Relaxed structures from a DFT study of interstitial N at the 1/2⟨110⟩ edge dislocation in Al (Fm-3m)

They can include metastable forms and reference structures, such as a clean host or a free molecule. Learned potentials proposed many of the starting structures, and made any amorphous part.

The defect in the dipole's cell (Al744N), relaxed in PBEsol with the first 496 atoms held:
745
Lattice="44.2214 0 0 0.0733 27.8419 2.4589 0 0 9.8355" pbc="T T T"
Al 5.705 1.381 0.748
Al 17.616 1.38 0.744
Al 8.663 1.494 0.717
Al 11.652 1.538 0.703
Al 14.649 1.497 0.713
Al 23.516 1.069 0.798
Al 2.763 1.239 0.775
Al 20.571 1.227 0.774
Al 29.549 7.71 0.784
Al 32.38 7.662 0.786
Al 35.214 7.672 0.785
Al 38.047 7.735 0.78
Al 26.724 7.805 0.781
Al 40.875 7.838 0.775
Al 23.913 7.932 0.781
Al 43.688 7.966 0.775
Al 2.254 8.104 0.787
Al 21.132 8.079 0.795
Al 18.395 8.247 0.841
Al 4.997 8.258 0.827
Al 7.69 8.405 0.917
Al 15.707 8.394 0.939
Al 10.361 8.413 1.019
Al 13.035 8.398 1.031
Al 7.086 3.719 1.524
Al 16.238 3.718 1.517
Al 10.112 3.793 1.476
Al 13.195 3.79 1.47
Al 27.994 3.139 1.628
Al 25.085 3.265 1.61
Al 42.499 3.298 1.605
Al 1.188 3.435 1.587
Al 22.164 3.411 1.589
Al 4.118 3.578 1.564
Al 19.221 3.568 1.561
Al 30.992 10.008 1.591
Al 33.796 9.988 1.591
Al 36.602 10.023 1.591
Al 28.193 10.083 1.593
Al 39.405 10.11 1.591
Al 25.406 10.202 1.598
Al 42.198 10.234 1.595
Al 0.751 10.38 1.605
Al 22.637 10.352 1.61
Al 3.505 10.539 1.625
Al 19.889 10.521 1.634
Al 22.864 17.443 1.628
Al 3.306 17.599 1.646
Al 20.097 17.596 1.641
Al 6.101 17.719 1.649
Al 17.312 17.719 1.646
Al 8.904 17.8 1.65
Al 11.71 17.828 1.65
Al 14.514 17.8 1.649
Al 6.241 10.697 1.658
Al 17.155 10.689 1.668
Al 8.977 10.79 1.696
Al 11.7 10.8 1.716
Al 14.421 10.78 1.704
Al 11.655 6.036 2.095
Al 8.524 6.027 2.199
Al 14.783 6.018 2.173
Al 5.454 5.922 2.335
Al 17.883 5.912 2.322
Al 32.364 5.342 2.441
Al 29.497 5.393 2.436
Al 38.097 5.42 2.431
Al 26.625 5.492 2.425
Al 40.967 5.527 2.42
Al 23.745 5.62 2.411
Al 43.842 5.652 2.407
Al 2.512 5.784 2.388
Al 20.845 5.761 2.386
Al 26.855 12.482 2.41
Al 24.095 12.63 2.425
Al 43.51 12.657 2.426
Al 2.047 12.819 2.445
Al 21.346 12.799 2.448
Al 22.008 26.727 2.445
Al 4.394 26.88 2.424
Al 19.069 26.879 2.423
Al 7.321 27.003 2.404
Al 16.133 27.007 2.401
Al 4.802 12.976 2.467
Al 18.598 12.964 2.473
Al 7.563 13.094 2.491
Al 10.326 13.146 2.512
Al 13.083 13.143 2.515
Al 15.841 13.085 2.497
Al 21.592 19.866 2.459
Al 4.633 19.992 2.464
Al 18.784 19.995 2.46
Al 7.463 20.091 2.46
Al 10.297 20.148 2.455
Al 13.13 20.15 2.454
Al 15.961 20.096 2.456
Al 22.045 1.147 3.245
Al 1.297 1.166 3.244
Al 4.233 1.311 3.221
Al 19.095 1.305 3.219
Al 7.181 1.444 3.191
Al 16.135 1.446 3.186
Al 10.153 1.526 3.166
Al 13.155 1.528 3.164
Al 30.964 7.679 3.245
Al 33.797 7.66 3.245
Al 36.631 7.697 3.241
Al 28.135 7.753 3.241
Al 39.463 7.782 3.236
Al 25.316 7.866 3.239
Al 42.284 7.9 3.233
Al 0.865 8.034 3.237
Al 22.517 8.003 3.244
Al 25.527 14.91 3.235
Al 24.986 0.992 3.268
Al 3.632 8.179 3.261
Al 19.757 8.16 3.271
Al 6.349 8.34 3.325
Al 17.047 8.333 3.343
Al 0.611 15.098 3.266
Al 22.78 15.08 3.26
Al 20.027 15.244 3.281
Al 3.373 15.255 3.282
Al 6.145 15.385 3.292
Al 17.263 15.379 3.293
Al 8.927 15.467 3.3
Al 11.709 15.494 3.305
Al 14.488 15.464 3.302
Al 23.22 22.108 3.301
Al 3.112 22.243 3.283
Al 20.329 22.245 3.282
Al 5.983 22.359 3.272
Al 8.851 22.444 3.263
Al 14.583 22.448 3.261
Al 17.453 22.364 3.269
Al 11.717 22.477 3.258
Al 9.027 8.428 3.433
Al 11.697 8.394 3.499
Al 14.37 8.41 3.452
Al 11.652 3.796 3.923
Al 2.65 3.506 4.036
Al 20.697 3.488 4.035
Al 17.735 3.647 4
Al 5.596 3.651 4.005
Al 8.59 3.769 3.958
Al 14.726 3.768 3.95
Al 32.394 9.991 4.05
Al 35.199 9.999 4.049
Al 38.005 10.061 4.05
Al 26.541 3.199 4.078
Al 23.627 3.337 4.059
Al 43.952 3.366 4.055
Al 29.592 10.04 4.051
Al 26.798 10.138 4.054
Al 40.803 10.168 4.051
Al 24.019 10.274 4.062
Al 43.587 10.305 4.057
Al 21.261 10.434 4.079
Al 2.13 10.458 4.072
Al 4.874 10.62 4.099
Al 18.521 10.609 4.109
Al 15.787 10.747 4.146
Al 7.609 10.757 4.136
Al 24.239 17.359 4.075
Al 1.915 17.529 4.102
Al 21.483 17.522 4.095
Al 4.702 17.663 4.107
Al 18.706 17.662 4.103
Al 7.502 17.765 4.108
Al 10.307 17.821 4.109
Al 13.113 17.821 4.108
Al 15.914 17.766 4.107
Al 21.895 24.46 4.102
Al 4.472 24.598 4.084
Al 18.979 24.6 4.082
Al 7.372 24.71 4.068
Al 16.072 24.715 4.065
Al 10.271 24.779 4.057
Al 13.17 24.782 4.056
Al 10.341 10.801 4.169
Al 13.059 10.794 4.173
Al 10.096 6.039 4.586
Al 13.213 6.032 4.57
Al 6.968 5.985 4.738
Al 16.353 5.978 4.715
Al 19.376 5.836 4.822
Al 3.973 5.853 4.828
Al 11.724 27.094 4.846
Al 28.062 5.438 4.89
Al 30.931 5.361 4.898
Al 39.532 5.47 4.885
Al 25.187 5.554 4.878
Al 42.403 5.588 4.873
Al 1.063 5.718 4.858
Al 22.299 5.689 4.859
Al 28.239 12.423 4.863
Al 25.473 12.552 4.875
Al 42.129 12.58 4.878
Al 0.669 12.738 4.894
Al 22.72 12.714 4.894
Al 3.424 12.899 4.914
Al 19.973 12.884 4.919
Al 6.181 13.042 4.938
Al 17.221 13.032 4.944
Al 22.986 19.793 4.912
Al 3.223 19.931 4.925
Al 20.191 19.933 4.919
Al 6.047 20.046 4.921
Al 17.374 20.05 4.917
Al 8.88 20.126 4.916
Al 14.546 20.129 4.914
Al 11.713 20.156 4.913
Al 23.481 26.648 4.915
Al 2.931 26.811 4.892
Al 20.538 26.804 4.893
Al 5.857 26.946 4.872
Al 17.601 26.947 4.871
Al 8.787 27.05 4.854
Al 14.664 27.054 4.852
Al 8.945 13.128 4.961
Al 14.462 13.121 4.967
Al 11.705 13.151 4.976
Al 8.663 1.494 5.635
Al 11.652 1.538 5.621
Al 14.649 1.497 5.631
Al 23.516 1.069 5.716
Al 2.763 1.239 5.692
Al 20.571 1.227 5.692
Al 5.705 1.381 5.666
Al 17.616 1.38 5.662
Al 29.549 7.71 5.702
Al 32.38 7.662 5.704
Al 35.214 7.672 5.702
Al 38.047 7.735 5.698
Al 26.724 7.805 5.698
Al 40.875 7.838 5.693
Al 23.913 7.932 5.698
Al 43.688 7.966 5.693
Al 2.254 8.104 5.704
Al 21.132 8.079 5.712
Al 4.997 8.258 5.745
Al 24.154 14.994 5.707
Al 1.99 15.178 5.734
Al 21.405 15.164 5.73
Al 4.758 15.325 5.746
Al 18.647 15.317 5.747
Al 21.772 22.178 5.749
Al 4.548 22.304 5.736
Al 18.89 22.308 5.734
Al 7.418 22.407 5.726
Al 16.018 22.412 5.723
Al 10.284 22.468 5.719
Al 13.15 22.47 5.718
Al 18.395 8.247 5.759
Al 7.69 8.405 5.835
Al 7.536 15.433 5.756
Al 15.876 15.428 5.757
Al 10.318 15.488 5.762
Al 13.099 15.486 5.763
Al 10.361 8.413 5.937
Al 13.035 8.397 5.948
Al 15.707 8.394 5.856
Al 7.086 3.719 6.442
Al 16.238 3.718 6.435
Al 10.112 3.792 6.393
Al 13.195 3.789 6.388
Al 27.994 3.139 6.546
Al 25.085 3.265 6.528
Al 42.499 3.298 6.522
Al 1.188 3.435 6.505
Al 22.164 3.411 6.507
Al 4.118 3.578 6.481
Al 19.221 3.568 6.479
Al 30.992 10.008 6.509
Al 33.796 9.988 6.508
Al 36.602 10.023 6.508
Al 28.193 10.083 6.511
Al 39.405 10.11 6.509
Al 25.406 10.202 6.516
Al 42.198 10.234 6.512
Al 0.751 10.38 6.522
Al 22.637 10.352 6.528
Al 3.505 10.539 6.543
Al 22.864 17.443 6.545
Al 20.435 24.532 6.55
Al 5.922 24.658 6.534
Al 17.525 24.662 6.532
Al 8.822 24.752 6.52
Al 11.72 24.79 6.514
Al 14.621 24.756 6.518
Al 19.889 10.521 6.552
Al 6.241 10.697 6.576
Al 17.155 10.689 6.586
Al 8.977 10.79 6.614
Al 11.7 10.8 6.634
Al 14.421 10.78 6.622
Al 3.306 17.599 6.564
Al 20.097 17.596 6.559
Al 6.101 17.719 6.567
Al 17.312 17.719 6.564
Al 8.904 17.8 6.567
Al 11.71 17.828 6.567
Al 14.514 17.8 6.566
Al 23.359 24.385 6.572
Al 3.02 24.534 6.551
Al 11.655 6.036 7.013
Al 8.525 6.027 7.116
Al 14.782 6.018 7.09
Al 17.883 5.912 7.24
Al 38.097 5.42 7.349
Al 26.625 5.492 7.343
Al 40.967 5.527 7.338
Al 23.745 5.62 7.328
Al 43.842 5.652 7.325
Al 2.512 5.784 7.306
Al 20.845 5.761 7.304
Al 5.454 5.922 7.253
Al 26.855 12.481 7.327
Al 24.095 12.63 7.343
Al 43.51 12.657 7.344
Al 4.394 26.88 7.342
Al 19.069 26.879 7.341
Al 7.321 27.003 7.321
Al 16.133 27.007 7.319
Al 10.255 27.081 7.307
Al 13.195 27.084 7.307
Al 32.364 5.342 7.358
Al 29.497 5.393 7.354
Al 2.047 12.819 7.362
Al 21.346 12.799 7.365
Al 4.802 12.976 7.385
Al 18.598 12.964 7.391
Al 7.563 13.094 7.408
Al 10.326 13.146 7.43
Al 13.083 13.143 7.433
Al 15.841 13.085 7.415
Al 21.592 19.866 7.376
Al 4.633 19.992 7.382
Al 18.784 19.995 7.377
Al 7.463 20.091 7.377
Al 10.297 20.148 7.373
Al 13.13 20.15 7.372
Al 15.961 20.096 7.374
Al 22.008 26.727 7.363
Al 4.233 1.311 8.139
Al 19.095 1.305 8.136
Al 7.181 1.444 8.108
Al 16.135 1.446 8.104
Al 10.153 1.526 8.083
Al 13.154 1.528 8.081
Al 24.986 0.992 8.185
Al 22.045 1.147 8.163
Al 1.297 1.166 8.161
Al 30.964 7.68 8.162
Al 33.797 7.66 8.162
Al 36.631 7.697 8.159
Al 28.135 7.753 8.158
Al 39.463 7.782 8.153
Al 25.316 7.866 8.156
Al 42.284 7.9 8.15
Al 0.865 8.034 8.155
Al 22.518 8.003 8.161
Al 3.632 8.179 8.178
Al 19.757 8.159 8.188
Al 6.349 8.34 8.242
Al 25.527 14.91 8.153
Al 0.611 15.098 8.184
Al 22.78 15.08 8.178
Al 20.027 15.244 8.198
Al 3.373 15.255 8.199
Al 6.145 15.385 8.21
Al 17.263 15.379 8.211
Al 8.927 15.467 8.218
Al 11.709 15.494 8.223
Al 14.488 15.464 8.22
Al 23.22 22.108 8.219
Al 3.112 22.243 8.201
Al 20.329 22.245 8.2
Al 5.983 22.359 8.19
Al 8.851 22.444 8.18
Al 14.583 22.448 8.178
Al 17.453 22.364 8.187
Al 11.717 22.477 8.176
Al 17.047 8.334 8.26
Al 9.026 8.428 8.35
Al 11.697 8.394 8.416
Al 14.37 8.41 8.369
Al 11.652 3.796 8.841
Al 17.735 3.647 8.917
Al 5.597 3.651 8.922
Al 8.59 3.769 8.875
Al 14.726 3.768 8.867
Al 26.541 3.199 8.996
Al 23.627 3.337 8.976
Al 43.952 3.366 8.972
Al 2.649 3.506 8.953
Al 20.697 3.488 8.953
Al 29.592 10.04 8.968
Al 32.394 9.991 8.967
Al 35.199 9.999 8.967
Al 26.798 10.138 8.971
Al 38.005 10.061 8.967
Al 40.803 10.168 8.969
Al 24.019 10.274 8.979
Al 43.587 10.305 8.975
Al 21.261 10.434 8.996
Al 2.13 10.458 8.99
Al 4.874 10.62 9.017
Al 18.522 10.609 9.026
Al 24.239 17.359 8.993
Al 1.915 17.529 9.019
Al 21.483 17.522 9.012
Al 4.702 17.663 9.024
Al 18.706 17.662 9.021
Al 7.502 17.765 9.025
Al 10.307 17.821 9.026
Al 13.113 17.821 9.025
Al 15.914 17.766 9.024
Al 21.895 24.46 9.019
Al 4.472 24.598 9.001
Al 18.979 24.6 8.999
Al 7.372 24.71 8.985
Al 16.072 24.715 8.983
Al 10.271 24.779 8.975
Al 13.17 24.782 8.974
Al 15.787 10.747 9.063
Al 7.609 10.757 9.053
Al 10.341 10.801 9.086
Al 13.059 10.794 9.09
Al 10.095 6.039 9.503
Al 13.213 6.032 9.488
Al 16.352 5.978 9.631
Al 19.376 5.836 9.739
Al 3.973 5.853 9.745
Al 6.968 5.985 9.654
Al 28.062 5.438 9.807
Al 30.931 5.361 9.815
Al 39.532 5.47 9.802
Al 25.187 5.554 9.795
Al 42.403 5.588 9.79
Al 1.063 5.718 9.775
Al 22.299 5.689 9.777
Al 28.239 12.423 9.78
Al 25.473 12.552 9.792
Al 42.129 12.58 9.795
Al 0.669 12.738 9.811
Al 22.72 12.714 9.812
Al 3.424 12.899 9.832
Al 19.973 12.884 9.837
Al 22.986 19.793 9.829
Al 3.223 19.932 9.842
Al 20.191 19.933 9.836
Al 6.047 20.046 9.838
Al 17.374 20.05 9.834
Al 8.88 20.126 9.833
Al 14.546 20.129 9.831
Al 11.713 20.156 9.83
Al 23.481 26.648 9.833
Al 2.931 26.811 9.81
Al 20.538 26.804 9.81
Al 5.857 26.946 9.79
Al 17.601 26.948 9.788
Al 8.787 27.05 9.771
Al 11.724 27.094 9.764
Al 14.664 27.054 9.77
Al 6.181 13.042 9.855
Al 17.221 13.032 9.861
Al 8.945 13.128 9.878
Al 14.462 13.122 9.884
Al 11.705 13.151 9.893
Al 24.154 14.994 10.624
Al 21.405 15.164 10.648
Al 7.418 22.407 10.643
Al 16.018 22.412 10.64
Al 10.284 22.468 10.636
Al 13.15 22.47 10.635
Al 1.99 15.178 10.651
Al 4.758 15.325 10.664
Al 18.647 15.317 10.664
Al 7.536 15.433 10.673
Al 15.876 15.428 10.674
Al 10.318 15.488 10.68
Al 13.099 15.486 10.681
Al 21.772 22.178 10.667
Al 4.548 22.304 10.654
Al 18.89 22.308 10.651
Al 17.525 24.662 11.449
Al 8.822 24.751 11.437
Al 11.72 24.79 11.431
Al 14.621 24.756 11.435
Al 23.359 24.385 11.489
Al 3.02 24.534 11.468
Al 20.435 24.532 11.468
Al 5.922 24.658 11.452
Al 10.255 27.081 12.225
Al 13.195 27.084 12.224
Al 29.384 0.803 0.844
Al 38.191 0.821 0.838
Al 26.45 0.923 0.82
Al 41.126 0.953 0.817
Al 44.053 1.094 0.795
Al 32.328 0.726 0.854
Al 35.261 0.735 0.857
Al 31.081 17.022 1.533
Al 33.798 16.991 1.525
Al 33.797 3.025 1.643
Al 30.899 3.052 1.641
Al 36.693 3.069 1.635
Al 39.595 3.17 1.621
Al 36.531 17.011 1.55
Al 28.349 17.115 1.568
Al 39.261 17.133 1.583
Al 25.613 17.275 1.603
Al 41.997 17.299 1.614
Al 0.531 17.455 1.635
Al 32.467 19.395 2.215
Al 35.131 19.361 2.195
Al 29.801 19.408 2.306
Al 37.801 19.416 2.336
Al 35.23 5.35 2.44
Al 32.404 12.322 2.393
Al 35.187 12.325 2.396
Al 29.625 12.376 2.399
Al 37.97 12.39 2.401
Al 40.747 12.506 2.411
Al 27.112 19.552 2.398
Al 40.504 19.578 2.416
Al 24.374 19.715 2.443
Al 1.469 26.741 2.444
Al 43.251 19.731 2.453
Al 1.819 19.867 2.465
Al 30.856 26.321 2.53
Al 33.867 26.268 2.542
Al 36.849 26.326 2.534
Al 27.897 26.427 2.499
Al 39.818 26.453 2.49
Al 24.948 26.573 2.47
Al 42.758 26.597 2.463
Al 33.798 14.649 3.183
Al 31.037 14.681 3.188
Al 36.56 14.682 3.199
Al 28.279 14.769 3.211
Al 39.325 14.783 3.22
Al 42.079 14.934 3.244
Al 33.795 0.719 3.314
Al 30.857 0.756 3.308
Al 36.724 0.771 3.305
Al 27.918 0.859 3.291
Al 39.657 0.881 3.286
Al 42.588 1.023 3.264
Al 26.13 21.961 3.335
Al 41.571 21.981 3.313
Al 0.239 22.115 3.297
Al 29.111 21.828 3.419
Al 38.609 21.834 3.399
Al 35.497 21.75 3.452
Al 32.221 21.765 3.57
Al 32.442 16.995 3.985
Al 35.162 16.997 3.99
Al 29.714 17.054 4.01
Al 37.898 17.056 4.026
Al 26.979 17.191 4.045
Al 32.35 3.032 4.103
Al 35.245 3.041 4.103
Al 29.446 3.093 4.094
Al 38.142 3.116 4.089
Al 41.046 3.233 4.072
Al 40.63 17.212 4.06
Al 43.374 17.376 4.085
Al 24.821 24.309 4.125
Al 42.876 24.33 4.118
Al 1.569 24.469 4.1
Al 30.75 24.05 4.207
Al 33.85 23.994 4.206
Al 36.936 24.043 4.204
Al 27.766 24.162 4.158
Al 39.939 24.184 4.153
Al 31.138 19.373 4.714
Al 33.814 19.398 4.651
Al 36.468 19.364 4.726
Al 28.462 19.47 4.817
Al 39.157 19.484 4.839
Al 33.799 5.34 4.902
Al 36.662 5.379 4.897
Al 31.014 12.341 4.854
Al 33.794 12.313 4.852
Al 36.579 12.347 4.856
Al 39.361 12.44 4.863
Al 25.749 19.635 4.884
Al 41.878 19.652 4.899
Al 0.422 19.801 4.922
Al 26.423 26.498 4.941
Al 41.289 26.523 4.937
Al 44.225 26.669 4.912
Al 32.358 26.281 4.987
Al 35.356 26.279 4.994
Al 29.373 26.369 4.976
Al 38.335 26.382 4.968
Al 32.415 14.654 5.641
Al 35.178 14.655 5.645
Al 26.45 0.925 5.738
Al 41.124 0.952 5.732
Al 44.053 1.095 5.712
Al 29.658 14.719 5.659
Al 37.947 14.717 5.667
Al 26.902 14.835 5.682
Al 40.704 14.856 5.692
Al 43.457 15.016 5.716
Al 1.678 22.181 5.748
Al 32.321 0.732 5.771
Al 35.261 0.735 5.771
Al 29.384 0.803 5.758
Al 38.195 0.822 5.753
Al 27.618 21.892 5.833
Al 40.112 21.902 5.791
Al 24.666 22.033 5.772
Al 43.013 22.051 5.765
Al 30.636 21.783 5.939
Al 37.04 21.757 5.919
Al 33.706 21.752 5.983
Al 33.793 16.976 6.438
Al 39.594 3.171 6.539
Al 31.081 17.023 6.455
Al 36.539 16.985 6.464
Al 28.347 17.114 6.486
Al 39.265 17.131 6.5
Al 25.613 17.275 6.521
Al 42 17.294 6.532
Al 33.798 3.026 6.562
Al 30.897 3.056 6.557
Al 36.694 3.071 6.555
Al 0.533 17.453 6.554
Al 29.257 24.099 6.642
Al 38.435 24.096 6.622
Al 26.292 24.234 6.598
Al 41.407 24.257 6.593
Al 0.111 24.4 6.566
Al 32.278 24.024 6.669
Al 35.372 24.043 6.708
N 35.38 22.123 6.8
Al 32.491 19.421 7.122
Al 35.151 19.269 7.16
Al 29.809 19.406 7.222
Al 32.405 12.32 7.31
Al 35.187 12.327 7.312
Al 29.626 12.378 7.317
Al 37.97 12.387 7.319
Al 40.747 12.507 7.329
Al 37.815 19.415 7.252
Al 27.114 19.552 7.314
Al 40.508 19.575 7.339
Al 35.23 5.353 7.356
Al 24.375 19.714 7.362
Al 43.253 19.731 7.371
Al 1.821 19.867 7.382
Al 30.864 26.321 7.445
Al 36.85 26.318 7.44
Al 27.893 26.431 7.418
Al 39.809 26.446 7.408
Al 24.95 26.572 7.387
Al 42.76 26.598 7.382
Al 1.467 26.74 7.361
Al 33.852 26.267 7.461
Al 31.04 14.683 8.108
Al 33.8 14.658 8.105
Al 36.559 14.686 8.122
Al 28.28 14.77 8.13
Al 39.323 14.785 8.139
Al 33.793 0.723 8.234
Al 30.851 0.763 8.228
Al 36.729 0.771 8.226
Al 27.917 0.859 8.209
Al 39.662 0.887 8.204
Al 42.589 1.023 8.181
Al 42.079 14.935 8.163
Al 41.563 21.984 8.237
Al 0.241 22.116 8.212
Al 29.14 21.829 8.349
Al 38.635 21.834 8.298
Al 26.129 21.96 8.251
Al 32.198 21.791 8.487
Al 35.371 21.762 8.66
Al 32.451 17.017 8.901
Al 35.164 16.998 8.923
Al 29.72 17.058 8.926
Al 37.895 17.065 8.944
Al 32.348 3.033 9.021
Al 35.246 3.039 9.019
Al 29.446 3.093 9.013
Al 38.144 3.116 9.006
Al 41.046 3.232 8.99
Al 26.982 17.191 8.963
Al 40.629 17.215 8.976
Al 43.372 17.38 9.004
Al 24.82 24.31 9.042
Al 42.875 24.331 9.037
Al 1.568 24.469 9.018
Al 30.758 24.06 9.124
Al 27.771 24.16 9.075
Al 39.934 24.188 9.065
Al 33.809 24.035 9.212
Al 36.956 24.068 9.154
Al 31.142 19.394 9.623
Al 33.814 19.44 9.566
Al 36.476 19.386 9.64
Al 28.464 19.472 9.732
Al 33.798 5.339 9.816
Al 36.662 5.379 9.811
Al 31.015 12.343 9.772
Al 33.795 12.315 9.771
Al 36.579 12.348 9.776
Al 39.36 12.443 9.782
Al 39.154 19.492 9.767
Al 25.749 19.634 9.802
Al 41.872 19.66 9.817
Al 0.42 19.801 9.838
Al 44.227 26.67 9.83
Al 32.352 26.297 9.917
Al 35.361 26.295 9.925
Al 29.377 26.371 9.89
Al 38.338 26.39 9.883
Al 26.421 26.498 9.861
Al 41.286 26.525 9.85
Al 29.658 14.719 10.576
Al 32.418 14.66 10.56
Al 35.178 14.655 10.572
Al 37.943 14.724 10.588
Al 26.902 14.836 10.599
Al 40.702 14.858 10.607
Al 43.455 15.017 10.632
Al 27.616 21.891 10.745
Al 40.087 21.916 10.728
Al 24.666 22.033 10.69
Al 43.014 22.052 10.679
Al 1.677 22.18 10.665
Al 37.105 21.794 10.835
Al 30.686 21.79 10.89
Al 33.777 21.778 11.009
Al 26.29 24.235 11.515
Al 41.406 24.258 11.507
Al 0.114 24.401 11.485
Al 32.277 24.024 11.621
Al 35.418 24.011 11.597
Al 29.262 24.094 11.555
Al 38.449 24.116 11.562
